Relaxed structures from a DFT study of an O vacancy holding one H in amorphous Ga-Zn oxide (Ga:Zn = 1:1)

They can include metastable forms and reference structures, such as a clean host or a free molecule. Learned potentials proposed many of the starting structures, and made any amorphous part.

A periodic cell (Ga36HO89Zn36, charge -1), relaxed in HSE06:
162
Lattice="12.6926 0 0 0 12.6926 0 0 0 12.6926" pbc="T T T"
Zn 10.677 2.748 0.134
O 5.56 3.011 0.229
O 10.976 7.882 0.153
O 4.203 9.352 0.168
O 7.607 12.672 0.314
O 1.994 3.441 0.4
O 11.649 4.833 0.417
Ga 7.371 6.801 0.391
O 4.142 12.518 0.401
O 8.688 2.946 0.664
Ga 1.183 1.847 0.794
Zn 7.325 10.709 0.764
O 8.876 5.878 0.906
Ga 2.439 9.054 0.892
O 9.339 10.501 1.097
O 1.007 7.836 1.328
Ga 8.181 1.318 1.399
O 12.176 2.35 1.357
O 11.991 12.033 1.527
O 4.043 5.381 1.577
O 6.107 7.266 1.624
Ga 5.147 8.818 1.625
O 2.082 10.78 1.709
Ga 3.246 12.267 1.968
Ga 5.77 3.005 2.095
Zn 2.822 4.05 2.082
H 12.249 9.656 2.141
Ga 10.232 11.746 2.086
O 2.075 1.018 2.203
O 9.645 0.761 2.33
Zn 12.134 4.291 2.272
O 6.138 10.212 2.256
O 6.696 4.542 2.374
Zn 8.709 4.496 2.35
O 3.523 8.368 2.389
O 6.743 1.543 2.523
Ga 5.422 5.88 2.647
Ga 0.453 10.894 2.593
Ga 12.512 7.901 2.727
Zn 11.138 1.831 2.989
O 10.427 3.65 3.127
O 4.274 3.025 3.181
O 1.292 3.866 3.226
O 10.76 8.128 3.25
O 12.379 6.013 3.34
O 4.174 12.129 3.605
Zn 6.029 0.287 3.826
Zn 1.619 1.987 3.85
Ga 2.671 8.045 3.943
O 10.385 11.4 3.936
O 7.911 8.742 4
Ga 6.788 10.135 4.018
O 8.799 5.516 4.078
Zn 10.491 6.46 4.067
O 0.871 8.374 4.139
O 7.6 11.812 4.067
Zn 9.743 9.361 4.205
O 12.511 1.317 4.33
O 5.569 6.617 4.269
Ga 1.126 5.357 4.351
O 2.702 6.296 4.515
Zn 7.468 6.916 4.564
Zn 12.315 11.962 4.579
Ga 4.408 2.78 4.998
Zn 9.95 4.115 4.991
O 2.999 9.436 5.079
Ga 3.88 11.022 5.107
Ga 9.031 11.861 5.226
O 5.756 1.566 5.331
Zn 1.075 9.92 5.321
O 2.728 2.151 5.515
O 5.642 10.532 5.462
Zn 4.328 6.248 5.669
O 0.662 4.569 5.904
O 4.544 4.3 6.049
O 10.595 5.883 5.996
O 9.342 10.186 5.96
Ga 12.132 1.648 6.145
O 10.664 2.706 6.053
O 2.721 11.668 6.43
O 11.868 12.492 6.384
O 7.738 6.98 6.48
O 8.583 0.329 6.591
Ga 6.658 1.502 6.918
Zn 1.905 3.545 6.867
O 12.624 9.687 6.864
Zn 2.349 0.812 6.954
Zn 12.121 5.456 7.061
Ga 9.324 6.5 7.15
O 4.673 7.32 7.235
Zn 9.592 1.894 7.394
O 0.733 2.003 7.419
O 7.88 2.82 7.359
Zn 6.074 10.763 7.367
Ga 9.404 9.678 7.692
Ga 12.203 11.308 7.744
Zn 6.481 7.104 7.848
Ga 4.667 4.101 7.868
O 6.247 0.013 7.972
O 0.554 6.699 8.041
O 5.378 2.424 8.126
O 9.884 7.974 8.146
Ga 0.543 8.488 8.156
O 2.951 4.016 8.419
O 2.257 9.175 8.4
O 4.562 10.213 8.38
O 7.759 10.284 8.39
Ga 2.843 11.093 8.369
Zn 8.294 12.183 8.388
O 8.925 5.247 8.452
Ga 3.946 8.456 8.459
O 10.547 10.929 8.519
O 3.274 0.298 8.625
Ga 7.498 4.06 8.664
O 5.979 5.119 8.67
O 10.865 1.423 8.779
O 11.53 4.549 8.759
O 0.944 11.532 8.885
Ga 4.923 0.93 9.115
Zn 12.329 2.74 9.102
Zn 0.248 5.627 9.628
O 7.149 7.644 9.642
O 12.617 8.967 9.816
Ga 9.964 4.478 9.898
Zn 9.131 7.471 9.928
O 8.541 0.316 10.094
O 4.192 7.61 10.064
Zn 11.064 10.1 10.221
Ga 2.735 3.641 10.264
O 8.158 3.591 10.291
O 0.897 3.685 10.32
Zn 5.676 6.414 10.345
Zn 7.327 9.472 10.318
Ga 10.077 1.311 10.43
Zn 2.274 0.387 10.574
Ga 1.193 10.211 10.571
O 2.835 11.184 10.565
O 5.701 0.724 10.737
O 3.419 1.996 10.674
O 9.428 9.319 10.807
O 10.656 3.054 10.897
O 10.027 6.051 10.875
O 3.592 5.084 11.021
Zn 2.671 6.99 10.983
Ga 7.192 12.53 11.246
O 0.88 6.301 11.301
O 6.512 10.796 11.457
O 12.349 10.883 11.479
O 1.805 8.868 11.784
Zn 4.401 10.951 11.805
O 0.986 0.713 12.047
O 10.645 0.672 12.04
O 6.466 5.605 11.96
Zn 7.412 3.775 12.07
Zn 4.598 1.48 12.196
Zn 0.678 4.541 12.173
Zn 0.142 7.892 12.21
Ga 12.154 12.421 12.394
Zn 4.655 4.784 12.555
Ga 10.432 6.109 12.666
O 7.815 8.505 12.658
Ga 9.567 9.059 12.659

A periodic cell (Ga36HO89Zn36, charge +1), relaxed in r2SCAN:
162
Lattice="12.6926 0 0 0 12.6926 0 0 0 12.6926" pbc="T T T"
Zn 10.65 2.756 0.131
O 11.011 7.888 0.124
O 4.128 9.461 0.11
O 5.633 3.114 0.231
O 4.003 12.677 0.189
O 7.549 12.669 0.348
O 1.97 3.471 0.354
O 11.63 4.824 0.397
Ga 7.324 6.835 0.398
O 8.69 2.99 0.677
Ga 2.349 9.345 0.808
Zn 7.285 10.655 0.793
Ga 1.127 1.925 0.86
O 8.864 5.929 0.892
O 9.268 10.464 1.115
Ga 8.204 1.331 1.382
O 12.111 2.34 1.396
O 11.915 11.72 1.427
O 3.963 5.428 1.528
O 5.978 7.317 1.546
Ga 4.994 8.843 1.586
O 2.145 11.063 1.58
O 0.587 9.048 1.767
Ga 3.297 12.474 1.898
Ga 5.817 3.092 2.107
Zn 2.823 4.026 2.052
Ga 10.181 11.703 2.103
O 2.149 1.2 2.219
Zn 12.101 4.275 2.249
O 3.268 8.389 2.245
O 5.996 10.233 2.239
O 9.661 0.747 2.32
Zn 8.693 4.514 2.319
O 6.682 4.671 2.323
O 6.793 1.633 2.531
Ga 0.547 10.853 2.523
Ga 5.337 5.935 2.612
Ga 12.369 7.918 2.828
Zn 11.089 1.844 3.052
O 10.408 3.685 3.139
O 4.306 3.117 3.169
O 1.258 3.897 3.178
O 12.395 6.073 3.199
O 10.656 8.162 3.293
O 4.24 12.28 3.511
Zn 6.1 0.376 3.823
Zn 1.582 2.044 3.882
Ga 2.599 8.113 3.915
O 7.819 8.737 3.901
O 10.357 11.368 3.949
Zn 10.367 6.445 4.035
Ga 6.729 10.159 3.977
O 7.598 11.822 3.978
O 8.712 5.493 4.076
O 5.49 6.724 4.215
Zn 9.606 9.382 4.224
O 12.515 1.266 4.279
Ga 1.11 5.382 4.303
O 2.673 6.359 4.438
O 0.717 8.199 4.4
Zn 7.399 6.926 4.53
Zn 12.348 11.824 4.467
O 3.077 9.506 4.938
Ga 4.416 2.829 4.983
Zn 9.891 4.077 5.004
Ga 3.926 11.155 4.962
H 0.307 8.715 5.125
Ga 8.988 11.888 5.197
O 5.762 1.614 5.336
O 5.633 10.627 5.449
O 2.734 2.189 5.487
Zn 4.297 6.291 5.633
O 0.65 4.57 5.842
O 10.569 5.846 5.944
O 9.189 10.194 5.943
O 10.671 2.641 6.009
O 4.519 4.359 6.032
Ga 12.132 1.556 6.093
O 2.745 11.68 6.338
O 11.992 12.374 6.29
O 7.755 7.072 6.428
Zn 1.856 9.899 6.377
O 8.567 0.359 6.567
Zn 1.881 3.554 6.838
O 12.653 9.518 6.782
Zn 2.355 0.838 6.891
Ga 6.708 1.54 6.902
Zn 12.037 5.287 7.032
Ga 9.315 6.502 7.112
O 4.695 7.358 7.186
O 7.947 2.863 7.319
Zn 9.63 1.899 7.424
O 0.725 1.974 7.368
Zn 6.014 10.816 7.373
Ga 12.203 11.176 7.64
Ga 9.308 9.649 7.659
Zn 6.498 7.129 7.806
Ga 4.652 4.165 7.855
O 6.246 0.062 7.969
O 0.413 6.544 8.073
O 9.898 7.975 8.115
O 2.192 8.923 8.097
O 5.498 2.548 8.176
Ga 0.412 8.314 8.19
O 2.933 3.978 8.396
Ga 3.914 8.417 8.438
O 4.48 10.214 8.401
O 7.701 10.297 8.4
O 10.55 10.874 8.41
Zn 8.244 12.203 8.355
O 3.374 0.408 8.489
O 8.888 5.3 8.455
Ga 7.457 4.069 8.636
O 5.972 5.198 8.638
Ga 2.968 11.307 8.587
O 11.472 4.392 8.706
O 10.896 1.323 8.771
O 1.023 11.312 8.755
Ga 4.948 1.066 9.139
Zn 12.357 2.629 9.063
Zn 0.181 5.46 9.633
O 7.147 7.662 9.614
O 12.559 8.925 9.847
Ga 9.933 4.436 9.871
Zn 9.117 7.414 9.88
O 8.607 0.228 10.087
O 4.136 7.607 10.069
Ga 2.724 3.57 10.234
Zn 10.956 10.181 10.163
O 0.881 3.626 10.31
O 8.139 3.6 10.268
Zn 5.692 6.451 10.314
Zn 7.338 9.462 10.323
Ga 10.105 1.278 10.432
Ga 1.122 10.316 10.522
O 3.525 1.973 10.648
O 2.849 11.237 10.566
O 5.788 0.734 10.719
O 10.102 6.041 10.823
O 9.418 9.289 10.792
O 10.643 3.029 10.892
Zn 2.662 6.798 10.882
O 3.595 5.019 10.972
Zn 2.54 0.38 11.218
O 12.273 11.071 11.247
O 0.855 6.312 11.27
Ga 7.26 12.513 11.252
O 6.516 10.795 11.449
Zn 12.613 7.999 11.708
Zn 4.53 10.987 11.744
O 1.594 8.992 11.842
O 6.46 5.643 11.93
O 10.576 0.694 12.105
Zn 7.441 3.833 12.057
O 0.935 0.72 12.182
Zn 4.816 1.601 12.169
Zn 0.638 4.535 12.156
Ga 12.083 12.431 12.417
Zn 4.657 4.847 12.535
Ga 10.422 6.11 12.637
O 7.779 8.535 12.644
Ga 9.55 9.048 12.653

A periodic cell (Ga36HO89Zn36, charge +1), relaxed in HSE06:
162
Lattice="12.6926 0 0 0 12.6926 0 0 0 12.6926" pbc="T T T"
Zn 10.646 2.748 0.129
O 11.005 7.89 0.109
O 4.124 9.462 0.116
O 5.634 3.103 0.235
O 3.993 12.683 0.195
O 7.547 12.677 0.345
O 1.958 3.467 0.369
O 11.638 4.84 0.4
Ga 7.327 6.834 0.402
O 8.688 2.984 0.678
Ga 2.348 9.352 0.816
Zn 7.288 10.661 0.795
Ga 1.117 1.927 0.873
O 8.866 5.928 0.883
O 9.269 10.462 1.112
Ga 8.203 1.331 1.384
O 12.106 2.348 1.399
O 11.905 11.706 1.408
O 3.971 5.42 1.528
O 5.977 7.316 1.542
Ga 4.99 8.838 1.584
O 2.145 11.062 1.593
O 0.589 9.04 1.78
Ga 3.286 12.478 1.9
Ga 5.822 3.092 2.106
Zn 2.826 4.023 2.054
Ga 10.181 11.702 2.098
O 2.146 1.205 2.223
O 3.267 8.388 2.241
O 5.998 10.218 2.236
O 9.663 0.744 2.308
Zn 12.102 4.287 2.251
Zn 8.696 4.524 2.321
O 6.683 4.669 2.315
O 6.798 1.639 2.531
Ga 0.537 10.848 2.513
Ga 5.343 5.931 2.604
Ga 12.37 7.928 2.855
Zn 11.084 1.85 3.052
O 10.415 3.694 3.144
O 4.317 3.12 3.172
O 1.261 3.909 3.184
O 12.404 6.086 3.217
O 10.662 8.162 3.317
O 4.242 12.276 3.499
Zn 6.097 0.387 3.824
Zn 1.575 2.052 3.886
Ga 2.595 8.121 3.908
O 7.806 8.745 3.917
O 10.335 11.374 3.944
Zn 10.381 6.441 4.048
Ga 6.717 10.161 3.977
O 7.582 11.821 3.988
O 8.72 5.497 4.074
O 5.493 6.698 4.21
Zn 9.592 9.392 4.211
O 12.512 1.27 4.285
Ga 1.117 5.388 4.308
O 2.666 6.376 4.442
O 0.723 8.226 4.408
Zn 7.398 6.924 4.532
Zn 12.335 11.827 4.467
O 3.089 9.506 4.924
Ga 3.92 11.157 4.947
Ga 4.415 2.836 4.983
Zn 9.889 4.074 5.005
H 0.32 8.72 5.149
Ga 8.972 11.883 5.198
O 5.763 1.629 5.336
O 5.622 10.63 5.442
O 2.74 2.188 5.486
Zn 4.297 6.291 5.63
O 0.671 4.595 5.855
O 9.193 10.199 5.942
O 10.67 2.627 6.001
O 4.509 4.357 6.039
O 10.564 5.835 5.954
Ga 12.132 1.549 6.096
O 2.742 11.681 6.312
O 12.011 12.372 6.298
O 7.759 7.052 6.427
Zn 1.89 9.887 6.387
O 8.56 0.355 6.565
Zn 1.89 3.546 6.833
O 12.676 9.508 6.776
Zn 2.354 0.826 6.883
Ga 6.692 1.548 6.906
Zn 12.043 5.295 7.035
Ga 9.315 6.5 7.114
O 4.701 7.357 7.189
O 7.934 2.859 7.329
Zn 9.621 1.893 7.406
O 0.725 1.975 7.361
Zn 5.997 10.821 7.369
Ga 12.218 11.158 7.627
Ga 9.31 9.657 7.653
Zn 6.504 7.122 7.8
Ga 4.655 4.161 7.857
O 6.238 0.067 7.961
O 0.398 6.553 8.086
O 9.882 7.98 8.107
O 2.201 8.895 8.088
O 5.483 2.54 8.175
Ga 0.424 8.318 8.192
O 2.939 3.976 8.398
Ga 3.918 8.407 8.441
O 4.467 10.207 8.399
O 7.703 10.304 8.391
O 10.57 10.856 8.397
Zn 8.22 12.211 8.357
O 3.381 0.395 8.475
O 8.894 5.297 8.453
Ga 7.466 4.075 8.636
O 5.975 5.188 8.637
Ga 2.972 11.306 8.608
O 11.469 4.395 8.711
O 1.039 11.285 8.743
O 10.88 1.336 8.772
Ga 4.939 1.063 9.137
Zn 12.349 2.633 9.055
Zn 0.18 5.458 9.634
O 7.153 7.668 9.608
O 12.572 8.928 9.847
Ga 9.933 4.441 9.875
Zn 9.125 7.422 9.878
O 8.593 0.241 10.088
O 4.14 7.591 10.064
Ga 2.72 3.556 10.226
Zn 10.963 10.176 10.152
O 0.884 3.626 10.308
O 8.138 3.613 10.267
Zn 5.715 6.458 10.312
Zn 7.354 9.472 10.316
Ga 10.094 1.286 10.427
Ga 1.118 10.32 10.527
O 3.516 1.96 10.64
O 2.844 11.241 10.571
O 5.778 0.719 10.711
O 10.095 6.04 10.827
O 9.423 9.295 10.794
O 10.628 3.032 10.893
Zn 2.68 6.758 10.877
O 3.592 4.99 10.982
Zn 2.536 0.375 11.249
O 12.273 11.095 11.22
O 0.864 6.313 11.267
Ga 7.254 12.516 11.255
O 6.522 10.798 11.45
Zn 12.627 7.998 11.711
Zn 4.531 10.988 11.755
O 6.459 5.647 11.935
O 1.579 9.024 11.86
O 10.58 0.698 12.09
Zn 7.445 3.836 12.06
O 0.929 0.72 12.202
Zn 4.814 1.6 12.155
Zn 0.644 4.538 12.156
Ga 12.077 12.431 12.409
Zn 4.668 4.839 12.537
Ga 10.424 6.113 12.635
O 7.79 8.523 12.641
Ga 9.549 9.048 12.651

A periodic cell (Ga36HO89Zn36, charge +1), relaxed in r2SCAN:
162
Lattice="12.6926 0 0 0 12.6926 0 0 0 12.6926" pbc="T T T"
O 7.817 8.489 0.007
Zn 10.682 2.755 0.126
O 11.025 7.848 0.139
O 4.145 9.496 0.146
O 3.963 0.012 0.172
O 5.648 3.044 0.2
O 7.54 12.652 0.332
O 1.989 3.406 0.381
O 11.652 4.774 0.392
Ga 7.363 6.787 0.425
O 8.723 2.963 0.671
Zn 7.316 10.608 0.772
Ga 1.126 1.886 0.92
O 8.895 5.881 0.93
Ga 2.373 9.328 0.857
O 9.304 10.456 1.103
Ga 8.219 1.306 1.359
O 12.107 2.307 1.429
O 3.987 5.382 1.521
O 5.99 7.263 1.536
Ga 5.036 8.807 1.571
O 11.934 11.774 1.555
O 2.16 11.043 1.662
O 0.569 9.059 1.778
Ga 3.311 12.478 1.885
Ga 5.813 3.044 2.085
Zn 2.821 4.018 2.076
Ga 10.161 11.675 2.144
O 3.325 8.345 2.246
O 6.066 10.166 2.239
O 9.648 0.717 2.335
O 2.116 1.144 2.298
Zn 12.096 4.248 2.265
O 6.682 4.622 2.336
Zn 8.699 4.468 2.351
O 6.821 1.613 2.521
Ga 0.543 10.806 2.544
Ga 5.345 5.901 2.623
Ga 12.463 7.896 2.921
Zn 11.082 1.807 3.073
O 4.306 3.062 3.157
O 10.409 3.641 3.161
O 1.251 3.906 3.196
O 12.356 6.031 3.196
O 10.733 8.197 3.33
O 4.335 12.199 3.411
Zn 6.137 0.344 3.796
Zn 1.575 2.095 3.924
Ga 2.7 7.988 3.921
Zn 10.391 6.462 4.015
O 7.873 8.701 3.961
Ga 6.764 10.107 3.98
O 10.371 11.373 3.989
O 7.614 11.773 4.01
O 8.75 5.493 4.078
O 5.504 6.739 4.208
O 12.525 1.223 4.32
Ga 1.115 5.432 4.307
Zn 9.658 9.331 4.314
O 2.802 6.208 4.394
O 0.879 8.041 4.385
Zn 7.416 6.886 4.538
Zn 12.262 11.838 4.531
Ga 3.939 11.047 4.818
O 2.943 9.525 4.91
H 2.006 12.3 4.938
Ga 4.442 2.812 4.978
Zn 9.958 4.105 5.021
Ga 8.992 11.863 5.235
O 5.76 1.557 5.309
Zn 0.991 9.762 5.302
O 5.599 10.538 5.428
O 2.735 2.273 5.519
Zn 4.36 6.228 5.655
O 2.539 12.038 5.704
O 0.626 4.641 5.852
O 10.658 2.635 6.023
O 4.674 4.322 6.03
O 10.589 5.881 5.955
O 9.235 10.181 5.989
Ga 12.121 1.567 6.141
O 11.951 12.399 6.364
O 7.713 6.97 6.45
O 8.571 0.338 6.582
Zn 1.853 3.619 6.829
Ga 6.65 1.49 6.908
O 12.646 9.611 6.905
Zn 2.37 0.917 6.968
Zn 12.104 5.494 7.055
Ga 9.308 6.49 7.117
O 4.65 7.287 7.241
Zn 9.591 1.885 7.415
O 0.732 2.01 7.389
O 7.88 2.805 7.366
Zn 6.014 10.755 7.361
Ga 9.352 9.648 7.71
Ga 4.682 4.082 7.848
Zn 6.472 7.083 7.832
Ga 12.209 11.247 7.756
O 6.263 12.67 7.945
O 5.332 2.375 8.103
O 0.586 6.657 8.088
O 9.886 7.952 8.13
Ga 0.541 8.441 8.238
O 3.41 0.048 8.282
O 2.942 4 8.367
O 8.945 5.251 8.448
O 7.717 10.264 8.41
Zn 8.251 12.176 8.368
Ga 3.945 8.373 8.518
O 2.257 9.123 8.534
O 4.572 10.137 8.463
O 10.529 10.909 8.489
Ga 7.522 4.056 8.664
O 11.555 4.497 8.715
O 5.988 5.096 8.68
Ga 2.882 11.01 8.739
O 10.884 1.357 8.763
O 0.939 11.401 8.936
Ga 4.865 0.87 9.073
Zn 12.338 2.675 9.078
Zn 0.297 5.506 9.615
O 7.162 7.61 9.619
Ga 10.007 4.447 9.875
Zn 9.139 7.41 9.907
O 12.528 8.906 9.905
O 8.583 0.261 10.088
O 4.197 7.523 10.132
Ga 2.746 3.509 10.183
Zn 10.956 10.164 10.216
O 0.916 3.615 10.305
O 8.211 3.561 10.283
Zn 5.742 6.375 10.339
Zn 7.331 9.431 10.291
Ga 10.102 1.287 10.43
O 3.48 1.84 10.493
Ga 1.079 10.269 10.633
O 5.693 0.547 10.676
O 2.833 11.185 10.662
O 9.405 9.261 10.81
O 10.723 3.023 10.873
O 10.087 6.026 10.858
Zn 2.714 6.726 10.921
O 3.627 4.916 10.977
Ga 7.25 12.474 11.24
Zn 2.493 0.324 11.262
O 0.906 6.272 11.306
O 12.227 10.963 11.433
O 6.555 10.738 11.472
Zn 12.636 7.947 11.747
Zn 4.566 10.999 11.756
O 1.609 8.942 11.909
O 6.505 5.585 11.954
O 10.572 0.69 12.108
Zn 4.801 1.585 12.066
Zn 7.49 3.807 12.061
O 0.914 0.681 12.243
Zn 0.668 4.474 12.151
Zn 4.689 4.793 12.54
Ga 12.054 12.413 12.488
Ga 10.444 6.074 12.665
Ga 9.578 9.011 12.668

A periodic cell (Ga36HO89Zn36, charge +1), relaxed in HSE06:
162
Lattice="12.6926 0 0 0 12.6926 0 0 0 12.6926" pbc="T T T"
O 7.823 8.482 0.008
Zn 10.678 2.753 0.123
O 11.019 7.847 0.13
O 4.145 9.494 0.149
O 3.958 0.013 0.177
O 5.646 3.036 0.205
O 7.544 12.657 0.328
O 1.975 3.406 0.395
O 11.652 4.783 0.392
Ga 7.363 6.787 0.426
O 8.72 2.956 0.669
Zn 7.32 10.612 0.771
Ga 1.12 1.887 0.929
O 8.894 5.881 0.92
Ga 2.376 9.335 0.861
O 9.307 10.453 1.104
Ga 8.217 1.307 1.359
O 12.104 2.312 1.429
O 3.997 5.374 1.524
O 5.99 7.262 1.534
O 11.93 11.764 1.547
Ga 5.036 8.801 1.566
O 2.161 11.04 1.674
O 0.573 9.053 1.789
Ga 3.302 12.479 1.885
Ga 5.817 3.045 2.085
Zn 2.825 4.013 2.079
Ga 10.162 11.678 2.136
O 3.327 8.342 2.237
O 6.068 10.152 2.237
O 9.649 0.716 2.324
O 2.117 1.149 2.298
Zn 12.099 4.257 2.264
O 6.684 4.618 2.333
Zn 8.702 4.482 2.354
O 6.822 1.614 2.516
Ga 0.539 10.799 2.541
Ga 5.353 5.896 2.618
Ga 12.466 7.899 2.933
Zn 11.075 1.818 3.069
O 4.317 3.063 3.161
O 10.413 3.653 3.163
O 1.255 3.912 3.203
O 12.369 6.037 3.203
O 10.745 8.195 3.358
O 4.335 12.195 3.401
Zn 6.133 0.354 3.798
Zn 1.567 2.097 3.925
Ga 2.701 7.988 3.906
Zn 10.411 6.458 4.034
O 7.862 8.711 3.976
Ga 6.752 10.109 3.979
O 10.348 11.38 3.982
O 7.597 11.772 4.024
O 8.761 5.5 4.079
O 5.512 6.716 4.205
O 12.517 1.231 4.325
Ga 1.125 5.436 4.308
Zn 9.646 9.344 4.296
O 2.804 6.218 4.389
O 0.889 8.038 4.382
Zn 7.419 6.888 4.543
Zn 12.234 11.853 4.528
Ga 3.935 11.045 4.803
O 2.953 9.521 4.889
H 1.997 12.285 4.923
Ga 4.441 2.815 4.979
Zn 9.953 4.101 5.024
Ga 8.976 11.857 5.239
O 5.762 1.57 5.311
Zn 1.013 9.741 5.317
O 5.587 10.538 5.421
O 2.741 2.263 5.518
Zn 4.362 6.226 5.652
O 2.532 12.028 5.683
O 0.656 4.667 5.863
O 10.66 2.625 6.018
O 4.657 4.317 6.038
O 10.589 5.872 5.967
O 9.247 10.187 5.988
Ga 12.121 1.563 6.145
O 11.972 12.4 6.374
O 7.721 6.957 6.452
O 8.567 0.333 6.582
Zn 1.864 3.608 6.824
Ga 6.638 1.497 6.912
O 12.662 9.607 6.913
Zn 2.364 0.898 6.959
Zn 12.115 5.5 7.058
Ga 9.311 6.488 7.122
O 4.653 7.291 7.24
Zn 9.584 1.881 7.399
O 0.733 2.01 7.382
O 7.869 2.801 7.375
Zn 6.001 10.759 7.359
Ga 9.355 9.654 7.704
Zn 6.476 7.077 7.824
Ga 12.218 11.238 7.754
Ga 4.683 4.077 7.853
O 6.254 12.675 7.938
O 5.323 2.371 8.104
O 0.579 6.667 8.103
O 9.874 7.956 8.124
O 3.41 0.037 8.28
Ga 0.551 8.447 8.25
O 2.948 3.994 8.371
O 8.947 5.245 8.443
O 7.722 10.27 8.399
Zn 8.232 12.182 8.37
Ga 3.947 8.368 8.518
O 2.267 9.12 8.53
O 4.571 10.129 8.468
O 10.544 10.895 8.483
Ga 7.525 4.058 8.663
O 11.551 4.503 8.721
O 5.99 5.087 8.678
Ga 2.887 11.002 8.749
O 10.871 1.37 8.764
O 0.945 11.388 8.934
Ga 4.857 0.866 9.07
Zn 12.329 2.683 9.075
Zn 0.291 5.509 9.62
O 7.164 7.616 9.613
Ga 10.002 4.451 9.877
Zn 9.143 7.417 9.905
O 12.538 8.911 9.912
O 8.575 0.269 10.09
O 4.196 7.507 10.121
Ga 2.741 3.5 10.178
Zn 10.959 10.16 10.212
O 0.916 3.618 10.304
O 8.206 3.574 10.281
Zn 5.76 6.385 10.335
Zn 7.343 9.443 10.28
Ga 10.095 1.291 10.427
O 3.472 1.835 10.492
Ga 1.074 10.278 10.638
O 5.692 0.551 10.669
O 2.83 11.186 10.663
O 9.407 9.264 10.815
O 10.707 3.026 10.871
O 10.078 6.025 10.86
Zn 2.728 6.692 10.919
O 3.619 4.893 10.989
Ga 7.245 12.48 11.241
Zn 2.489 0.321 11.273
O 0.911 6.276 11.307
O 12.225 10.981 11.419
O 6.557 10.745 11.469
Zn 12.649 7.952 11.755
Zn 4.564 10.996 11.76
O 1.599 8.972 11.924
O 6.503 5.591 11.957
O 10.58 0.694 12.095
Zn 4.797 1.582 12.058
Zn 7.49 3.809 12.062
Zn 0.672 4.479 12.151
O 0.914 0.679 12.259
Zn 4.699 4.785 12.542
Ga 12.053 12.416 12.486
Ga 10.443 6.076 12.661
Ga 9.576 9.01 12.669
